Crystal record: CuIrSnSe4 (Imma)

CuIrSnSe4 was modelled from CuRhSnSe4 (Imma; itself a constructed crystal) by replacing Rh by Ir.

We optimised the atoms and lattice with plane-wave r2SCAN in VASP, keeping the symmetry. We then ran the hybrid HSE06 (VASP) on the result. For comparison we relaxed it with PBEsol (VASP).

Computing times, on virtual CPUs of a shared Intel Xeon server
Method | k-points | One run
r2SCAN (VASP) | 6×6×6 | not given
r2SCAN (GPAW) | 6×6×6 | 18 min on 8 CPUs
PBEsol (VASP) | 6×6×6 | not given
TASK (GPAW) | 6×6×6 | 8 min on 8 CPUs
PBE0 (VASP) | 2×2×2 | not given
HSE06 (VASP) | 4×4×4 | not given
One run is the wall time to compute the 14-atom cell from scratch, at fixed geometry with those k-points, plus any analysis of its bands, orbitals and charges, which differs between methods. Semilocal runs correct the energies, forces and stresses of PBE0 (VASP) for a coarse k-mesh, and a single run's time leaves them out.

Spin-orbit coupling is left out of the properties listed below, though the crystal holds Ir.

The crystal is orthorhombic (Imma). Its primitive cell in extended XYZ format, in Å:
14
Lattice="-3.7856 3.8024 5.3269 3.7856 -3.8024 5.3269 3.7856 3.8024 -5.3269" pbc="T T T"
Cu 0 1.901 6.631
Cu 3.786 1.901 -1.304
Se 0 0.015 8.148
Se 3.786 3.787 -2.821
Se 3.786 -0.015 2.821
Se 0 3.818 2.505
Se 1.671 1.901 -0.003
Se 2.114 1.901 5.33
Se 2.114 -1.901 5.324
Se 1.671 5.704 0.003
Ir 0 0 0
Ir 0 3.802 0
Sn 1.893 1.901 2.663
Sn -1.893 1.901 2.663

Property | Method and value
Band gap (eV) | r2SCAN gives 0.49, HSE06 gives 0.92, PBEsol gives 0.19
Formation energy (eV/atom) | r2SCAN gives −0.428, PBEsol gives −0.345
Volume per atom (Å³) | r2SCAN gives 21.91, PBEsol gives 21.49
Harmonic-mean electron mass (m_e) | r2SCAN gives 0.361

In r2SCAN the gap is nearly direct; the valence edge is mainly Se p, Cu d and Ir d; the conduction edge is mainly Ir d, Se p and Sn s. PBE0 typically makes a semiconductor's gap 0.5 eV too wide. The hybrid PBE0 in the program VASP disagrees on the band gap, giving 1.60 eV.

At 0 K, the machine-learned potential MACE-MPA-0 finds no imaginary vibration at the zone centre.